Relaxed surfaces of Te3Sr2Cs2 (R-3m)

Miller indices refer to the conventional cell with roughly a = 5.0 Å, c = 43.5 Å. A slab's termination, or an adsorbate's site, needn't be the most stable one. Unless it was free, the lattice is the bulk crystal's, which may come from another functional.

A (0001) slab (2 Cs, 2 Sr and 3 Te atoms), relaxed in r2SCAN+rVV10:
7
Lattice="4.9824 0 0 -2.4912 4.3149 0 0 0 27.5491" pbc="T T F"
Cs 0 0 8.073
Te 2.491 1.438 10.135
Sr 0 2.877 11.946
Te 0 0 13.775
Sr 2.491 1.438 15.603
Te 0 2.877 17.414
Cs 0 0 19.476

A (0001) slab (4 Cs, 4 Sr and 6 Te atoms), relaxed in r2SCAN+rVV10 with the first 8 atoms held:
14
Lattice="4.9824 0 0 -2.4912 4.3149 0 0 0 41.5004" pbc="T T F"
Te 0 0 13.775
Sr 2.491 1.438 15.571
Te 0 2.877 17.357
Cs 0 0 19.359
Cs 0 2.877 22.141
Te 0 0 24.144
Sr 2.491 1.438 25.93
Te 0 2.877 27.726
Cs 0 0 8.073
Te 2.491 1.438 10.135
Sr 0 2.877 11.946
Sr 0 0 29.554
Te 2.491 1.438 31.365
Cs 0 2.877 33.428
